Relaxed structures from a DFT study of CH3NC(CH3)NCH2 adsorbed on Ni/Si-terminated NiSi(111)

They can include metastable forms and reference structures, such as a clean host or a free molecule. Learned potentials proposed many of the starting structures, and made any amorphous part.

A slab (C4H8N2Ni42Si48), relaxed in rev-vdW-DF2 with the first 51 atoms held:
104
Lattice="12.2077 0 0 -3.6401 9.4845 0 0 0 25" pbc="T T F"
Si 10.925 0.632 6
Si 5.643 3.794 6
Si 0.36 6.955 6
Ni 10.224 2.833 6.214
Ni 4.942 5.995 6.214
Ni -0.341 9.156 6.214
Si 5.426 0.475 6.349
Si 0.144 3.637 6.349
Si 7.069 6.798 6.349
Si 1.746 1.488 6.425
Si 8.671 4.65 6.425
Si 3.389 7.811 6.425
Ni 3.874 2.291 6.56
Ni -1.409 5.453 6.56
Ni 5.516 8.614 6.56
Si 8.455 1.331 6.774
Si 3.172 4.492 6.774
Si -2.11 7.654 6.774
Ni 6.365 2.25 7.511
Ni 1.083 5.412 7.511
Ni 8.008 8.573 7.511
Ni -0.119 1.743 7.78
Ni 6.806 4.905 7.78
Ni 1.523 8.066 7.78
Si 9.998 2.662 8.517
Si 4.716 5.824 8.517
Si -0.567 8.985 8.517
Ni 2.372 1.702 8.731
Ni 9.297 4.863 8.731
Ni 4.015 8.025 8.731
Si 6.102 0.357 8.942
Si 4.499 2.505 8.866
Si 0.82 3.518 8.942
Si -0.783 5.667 8.866
Si 7.745 6.68 8.942
Si 6.142 8.828 8.866
Ni 8.229 1.16 9.077
Ni 2.947 4.321 9.077
Ni -2.336 7.483 9.077
Si 0.603 0.2 9.291
Si 7.528 3.361 9.291
Si 2.246 6.522 9.291
Ni 10.721 1.119 10.028
Ni 5.438 4.28 10.028
Ni 0.156 7.441 10.028
Ni 4.236 0.612 10.296
Ni -1.046 3.773 10.296
Ni 5.879 6.934 10.296
Si 2.147 1.531 11.033
Si 9.072 4.692 11.033
Si 3.789 7.854 11.033
Ni 6.724 0.567 11.181
Ni 1.468 3.733 11.205
Ni 8.337 6.892 11.322
Si 8.842 1.4 11.373
Si 3.605 4.557 11.435
Si -1.706 7.653 11.425
Si 6.83 8.718 11.372
Si 5.179 2.37 11.478
Si -0.104 5.525 11.508
Ni 0.414 0.022 11.566
Ni 7.312 3.185 11.594
Ni 2.03 6.344 11.587
Si -0.296 2.249 11.775
Si 6.557 5.389 11.834
Si 1.332 8.557 11.792
Ni -0.773 9.465 12.534
Ni 9.688 3.1 12.698
Ni 4.461 6.354 12.673
Ni 4.942 8.962 12.7
Ni 3.293 2.633 12.835
Ni -2.018 5.755 12.871
Si 6.551 0.328 13.539
Ni 7.489 8.809 13.548
Si 1.285 3.51 13.594
Ni 5.723 2.586 13.7
Ni 0.415 5.72 13.742
Si 8.138 6.553 13.71
Si 1.001 0.072 13.944
Si 9.676 1.041 13.913
Ni -0.424 1.87 13.951
Si 4.174 4.413 14.038
Si 2.528 6.446 13.97
Si -1.08 7.57 14.013
Ni 1.115 8.244 13.991
Si 7.816 3.388 14.106
Ni 6.332 5.162 14.069
Si 4.209 0.963 14.248
Si -1.059 4.067 14.284
Si 5.765 7.561 14.304
N 8.835 1.113 15.525
C 8.344 2.483 15.81
N 5.203 8.25 15.95
C 8.603 0.053 16.322
H 9.131 3.076 16.312
H 7.439 2.463 16.431
H 5.043 6.218 16.434
C 4.869 7.19 16.92
H 3.812 7.234 17.222
H 6.94 0.125 17.688
C 8.029 0.305 17.688
H 5.514 7.234 17.812
H 8.208 1.337 18.002
H 4.833 9.12 18.433

A slab (C4H8N2Ni42Si48), relaxed in rev-vdW-DF2 with the first 51 atoms held:
104
Lattice="12.2077 0 0 -3.6401 9.4845 0 0 0 25" pbc="T T F"
Si 10.925 0.632 6
Si 5.643 3.794 6
Si 0.36 6.955 6
Ni 10.224 2.833 6.214
Ni 4.942 5.995 6.214
Ni -0.341 9.156 6.214
Si 5.426 0.475 6.349
Si 0.144 3.637 6.349
Si 7.069 6.798 6.349
Si 1.746 1.488 6.425
Si 8.671 4.65 6.425
Si 3.389 7.811 6.425
Ni 3.874 2.291 6.56
Ni -1.409 5.453 6.56
Ni 5.516 8.614 6.56
Si 8.455 1.331 6.774
Si 3.172 4.492 6.774
Si -2.11 7.654 6.774
Ni 6.365 2.25 7.511
Ni 1.083 5.412 7.511
Ni 8.008 8.573 7.511
Ni -0.119 1.743 7.78
Ni 6.806 4.905 7.78
Ni 1.523 8.066 7.78
Si 9.998 2.662 8.517
Si 4.716 5.824 8.517
Si -0.567 8.985 8.517
Ni 2.372 1.702 8.731
Ni 9.297 4.863 8.731
Ni 4.015 8.025 8.731
Si 6.102 0.357 8.942
Si 4.499 2.505 8.866
Si 0.82 3.518 8.942
Si -0.783 5.667 8.866
Si 7.745 6.68 8.942
Si 6.142 8.828 8.866
Ni 8.229 1.16 9.077
Ni 2.947 4.321 9.077
Ni -2.336 7.483 9.077
Si 0.603 0.2 9.291
Si 7.528 3.361 9.291
Si 2.246 6.522 9.291
Ni 10.721 1.119 10.028
Ni 5.438 4.28 10.028
Ni 0.156 7.441 10.028
Ni 4.236 0.612 10.296
Ni -1.046 3.773 10.296
Ni 5.879 6.934 10.296
Si 2.147 1.531 11.033
Si 9.072 4.692 11.033
Si 3.789 7.854 11.033
Ni 6.718 0.575 11.233
Ni 1.438 3.702 11.248
Si 8.863 1.304 11.421
Si 3.579 4.461 11.427
Si -0.097 5.53 11.433
Ni 8.332 6.901 11.351
Si -1.731 7.648 11.405
Si 5.166 2.366 11.491
Si 6.846 8.717 11.518
Ni 0.427 0.015 11.593
Ni 7.306 3.147 11.586
Ni 2.045 6.315 11.569
Si 1.389 8.543 11.721
Si -0.354 2.224 11.769
Si 6.609 5.352 11.778
Ni 9.74 3.102 12.523
Ni 4.501 6.258 12.499
Ni -0.752 9.407 12.513
Ni -1.975 5.719 12.805
Ni 3.273 2.543 12.883
Ni 4.96 8.909 12.881
Si 1.241 3.381 13.627
Si 6.556 0.238 13.652
Ni 5.703 2.446 13.739
Ni 0.489 5.593 13.658
Ni 7.674 8.767 13.72
Si 1.146 0.656 13.887
Si 2.618 6.235 13.945
Si -0.937 7.434 13.876
Ni 1.236 8.077 13.871
Ni -0.628 1.947 13.956
Si 7.845 3.107 13.953
Si 4.27 4.351 14.048
Ni 6.49 4.973 14.005
Si 8.377 6.392 13.96
Si 5.959 7.183 13.982
Si 9.485 1.193 14.062
Si -1.15 4.115 14.245
Si 4.161 0.802 14.277
N 8.756 7.717 15.222
C -1.992 8.043 15.429
N 1.769 0.028 15.466
C 3.024 0.631 15.892
H 2.83 1.656 16.25
H 6.923 7.696 16.297
C 7.991 7.856 16.486
H 3.508 0.067 16.699
H -1.706 6.3 16.675
C -1.425 7.364 16.677
H -0.326 7.403 16.67
H 8.129 8.874 16.882
H 8.317 7.116 17.233
H -1.787 7.832 17.605

A slab (C4H8N2Ni42Si48), relaxed in rev-vdW-DF2 with the first 51 atoms held:
104
Lattice="12.2077 0 0 -3.6401 9.4845 0 0 0 25" pbc="T T F"
Si 10.925 0.632 6
Si 5.643 3.794 6
Si 0.36 6.955 6
Ni 10.224 2.833 6.214
Ni 4.942 5.995 6.214
Ni -0.341 9.156 6.214
Si 5.426 0.475 6.349
Si 0.144 3.637 6.349
Si 7.069 6.798 6.349
Si 1.746 1.488 6.425
Si 8.671 4.65 6.425
Si 3.389 7.811 6.425
Ni 3.874 2.291 6.56
Ni -1.409 5.453 6.56
Ni 5.516 8.614 6.56
Si 8.455 1.331 6.774
Si 3.172 4.492 6.774
Si -2.11 7.654 6.774
Ni 6.365 2.25 7.511
Ni 1.083 5.412 7.511
Ni 8.008 8.573 7.511
Ni -0.119 1.743 7.78
Ni 6.806 4.905 7.78
Ni 1.523 8.066 7.78
Si 9.998 2.662 8.517
Si 4.716 5.824 8.517
Si -0.567 8.985 8.517
Ni 2.372 1.702 8.731
Ni 9.297 4.863 8.731
Ni 4.015 8.025 8.731
Si 6.102 0.357 8.942
Si 4.499 2.505 8.866
Si 0.82 3.518 8.942
Si -0.783 5.667 8.866
Si 7.745 6.68 8.942
Si 6.142 8.828 8.866
Ni 8.229 1.16 9.077
Ni 2.947 4.321 9.077
Ni -2.336 7.483 9.077
Si 0.603 0.2 9.291
Si 7.528 3.361 9.291
Si 2.246 6.522 9.291
Ni 10.721 1.119 10.028
Ni 5.438 4.28 10.028
Ni 0.156 7.441 10.028
Ni 4.236 0.612 10.296
Ni -1.046 3.773 10.296
Ni 5.879 6.934 10.296
Si 2.147 1.531 11.033
Si 9.072 4.692 11.033
Si 3.789 7.854 11.033
Ni 1.449 3.716 11.205
Ni 8.362 6.903 11.239
Ni 6.702 0.569 11.266
Si 8.851 1.341 11.402
Si 3.583 4.521 11.414
Si -1.708 7.687 11.388
Si 5.166 2.385 11.469
Si -0.096 5.532 11.454
Si 6.827 8.697 11.487
Ni 0.397 0.034 11.586
Ni 7.305 3.171 11.59
Ni 2.032 6.333 11.588
Si 6.612 5.391 11.792
Si 1.328 8.545 11.759
Si -0.338 2.23 11.856
Ni 4.508 6.309 12.546
Ni 9.743 3.131 12.589
Ni -0.814 9.457 12.574
Ni 3.272 2.628 12.82
Ni -2 5.776 12.775
Ni 4.938 8.913 12.855
Si 1.281 3.5 13.57
Si 8.225 6.606 13.632
Si 6.517 0.284 13.672
Ni 5.694 2.507 13.712
Ni 0.464 5.71 13.694
Ni 7.458 8.849 13.717
Ni 1.168 8.154 13.922
Si 9.464 1.196 13.957
Si 7.818 3.207 13.953
Si 4.224 4.399 14.023
Ni 6.43 5.034 13.988
Si 2.613 6.345 13.954
Si -1.066 7.522 13.955
Si 1.054 0.105 14.086
Ni -0.575 1.939 14.126
Si 4.104 0.937 14.224
Si -1.096 4.188 14.158
Si 5.885 7.251 14.246
N 1.728 0.791 15.654
C 3.172 0.815 15.922
N -0.265 1.859 16.083
C 0.872 1.385 16.535
H 3.434 1.702 16.52
H 10.051 2.659 16.498
H -0.126 9.398 16.462
C 10.945 2.33 17.041
H -0.887 3.186 17.629
H 10.638 1.532 17.739
C 1.243 1.461 17.991
H 2.105 0.827 18.218
H 1.481 2.497 18.282
H 0.397 1.138 18.614

A slab (C4H8N2Ni42Si48), relaxed in rev-vdW-DF2 with the first 51 atoms held:
104
Lattice="12.2077 0 0 -3.6401 9.4845 0 0 0 25" pbc="T T F"
Si 10.925 0.632 6
Si 5.643 3.794 6
Si 0.36 6.955 6
Ni 10.224 2.833 6.214
Ni 4.942 5.995 6.214
Ni -0.341 9.156 6.214
Si 5.426 0.475 6.349
Si 0.144 3.637 6.349
Si 7.069 6.798 6.349
Si 1.746 1.488 6.425
Si 8.671 4.65 6.425
Si 3.389 7.811 6.425
Ni 3.874 2.291 6.56
Ni -1.409 5.453 6.56
Ni 5.516 8.614 6.56
Si 8.455 1.331 6.774
Si 3.172 4.492 6.774
Si -2.11 7.654 6.774
Ni 6.365 2.25 7.511
Ni 1.083 5.412 7.511
Ni 8.008 8.573 7.511
Ni -0.119 1.743 7.78
Ni 6.806 4.905 7.78
Ni 1.523 8.066 7.78
Si 9.998 2.662 8.517
Si 4.716 5.824 8.517
Si -0.567 8.985 8.517
Ni 2.372 1.702 8.731
Ni 9.297 4.863 8.731
Ni 4.015 8.025 8.731
Si 6.102 0.357 8.942
Si 4.499 2.505 8.866
Si 0.82 3.518 8.942
Si -0.783 5.667 8.866
Si 7.745 6.68 8.942
Si 6.142 8.828 8.866
Ni 8.229 1.16 9.077
Ni 2.947 4.321 9.077
Ni -2.336 7.483 9.077
Si 0.603 0.2 9.291
Si 7.528 3.361 9.291
Si 2.246 6.522 9.291
Ni 10.721 1.119 10.028
Ni 5.438 4.28 10.028
Ni 0.156 7.441 10.028
Ni 4.236 0.612 10.296
Ni -1.046 3.773 10.296
Ni 5.879 6.934 10.296
Si 2.147 1.531 11.033
Si 9.072 4.692 11.033
Si 3.789 7.854 11.033
Ni 6.718 0.55 11.225
Ni 1.442 3.72 11.231
Ni 8.341 6.889 11.243
Si 8.853 1.341 11.415
Si 3.591 4.52 11.441
Si -1.709 7.67 11.416
Si 6.808 8.713 11.434
Si 5.16 2.366 11.504
Si -0.11 5.537 11.473
Ni -3.243 9.483 11.512
Ni 7.301 3.163 11.582
Ni 2.042 6.332 11.587
Si 6.592 5.357 11.731
Si -0.327 2.219 11.803
Si 1.317 8.546 11.81
Ni 9.761 3.142 12.529
Ni -0.838 9.431 12.647
Ni 4.488 6.314 12.662
Ni -2.018 5.811 12.822
Ni 3.264 2.608 12.87
Ni 4.929 8.948 12.869
Si 6.524 0.262 13.623
Si 1.249 3.495 13.623
Ni 7.44 8.985 13.569
Ni 5.716 2.511 13.73
Ni 0.439 5.714 13.695
Si 0.925 0.412 13.783
Si 8.283 6.541 13.847
Ni 6.442 4.979 13.899
Si 9.471 1.256 14.025
Ni -0.593 2.016 14.025
Si 7.857 3.193 13.952
Si 4.215 4.379 14.026
Si 2.549 6.426 13.967
Ni 1.086 8.198 14.011
Si -1.147 4.187 14.228
Si 6.024 7.277 14.157
Si -1.099 7.465 14.171
Si 4.195 0.919 14.294
N 8.638 7.073 15.592
C -2.151 7.389 15.854
N 6.356 7.378 15.975
H 4.316 7.699 16.301
H -1.676 6.577 16.436
C 7.637 7.385 16.427
H -2.043 8.334 16.409
C 5.25 7.704 16.88
H 5.369 8.707 17.322
H 5.152 6.96 17.685
C 7.92 7.802 17.836
H 7.853 8.9 17.926
H 8.924 7.492 18.143
H 7.189 7.369 18.531

A slab (C4H8N2Ni42Si48), relaxed in rev-vdW-DF2 with the first 51 atoms held:
104
Lattice="12.2077 0 0 -3.6401 9.4845 0 0 0 25" pbc="T T F"
Si 10.925 0.632 6
Si 5.643 3.794 6
Si 0.36 6.955 6
Ni 10.224 2.833 6.214
Ni 4.942 5.995 6.214
Ni -0.341 9.156 6.214
Si 5.426 0.475 6.349
Si 0.144 3.637 6.349
Si 7.069 6.798 6.349
Si 1.746 1.488 6.425
Si 8.671 4.65 6.425
Si 3.389 7.811 6.425
Ni 3.874 2.291 6.56
Ni -1.409 5.453 6.56
Ni 5.516 8.614 6.56
Si 8.455 1.331 6.774
Si 3.172 4.492 6.774
Si -2.11 7.654 6.774
Ni 6.365 2.25 7.511
Ni 1.083 5.412 7.511
Ni 8.008 8.573 7.511
Ni -0.119 1.743 7.78
Ni 6.806 4.905 7.78
Ni 1.523 8.066 7.78
Si 9.998 2.662 8.517
Si 4.716 5.824 8.517
Si -0.567 8.985 8.517
Ni 2.372 1.702 8.731
Ni 9.297 4.863 8.731
Ni 4.015 8.025 8.731
Si 6.102 0.357 8.942
Si 4.499 2.505 8.866
Si 0.82 3.518 8.942
Si -0.783 5.667 8.866
Si 7.745 6.68 8.942
Si 6.142 8.828 8.866
Ni 8.229 1.16 9.077
Ni 2.947 4.321 9.077
Ni -2.336 7.483 9.077
Si 0.603 0.2 9.291
Si 7.528 3.361 9.291
Si 2.246 6.522 9.291
Ni 10.721 1.119 10.028
Ni 5.438 4.28 10.028
Ni 0.156 7.441 10.028
Ni 4.236 0.612 10.296
Ni -1.046 3.773 10.296
Ni 5.879 6.934 10.296
Si 2.147 1.531 11.033
Si 9.072 4.692 11.033
Si 3.789 7.854 11.033
Ni 6.722 0.577 11.244
Ni 8.376 6.879 11.195
Ni 1.424 3.73 11.261
Si 8.862 1.352 11.407
Si 3.571 4.493 11.395
Si -1.705 7.674 11.417
Si 5.191 2.377 11.476
Si -0.121 5.548 11.46
Si 6.821 8.689 11.471
Ni 0.384 0.005 11.59
Ni 7.33 3.206 11.62
Ni 2.024 6.327 11.581
Si -0.31 2.216 11.749
Si 6.594 5.399 11.831
Si 1.327 8.55 11.79
Ni 4.472 6.28 12.547
Ni -0.781 9.46 12.544
Ni 9.76 3.126 12.579
Ni -2.018 5.779 12.837
Ni 4.927 8.928 12.811
Ni 3.312 2.594 12.856
Si 6.562 0.249 13.631
Si 1.254 3.413 13.646
Si 8.195 6.676 13.562
Ni 5.792 2.508 13.701
Ni 0.432 5.653 13.686
Ni 7.37 8.856 13.723
Ni -0.463 1.813 13.909
Si 2.556 6.374 13.931
Si 9.527 1.182 14.011
Si 4.179 4.383 13.983
Si -1.057 7.545 14.025
Ni 1.14 8.178 13.986
Si -2.682 9.478 13.957
Si 7.97 3.055 14.099
Ni 6.319 5.109 14.096
Si 4.226 0.912 14.244
Si -1.14 4.07 14.182
Si 5.809 7.298 14.205
N 8.276 4.013 15.643
C 7.027 4.744 15.921
N 10.603 4.054 15.953
H 0.449 3.953 16.362
C 9.348 4.217 16.416
H 6.306 4.122 16.47
H 7.228 5.672 16.47
C -0.488 4.102 16.91
H -0.433 5.078 17.416
H -0.577 3.299 17.657
C 9.147 4.669 17.835
H 9.424 5.729 17.957
H 8.104 4.542 18.139
H 9.785 4.087 18.514
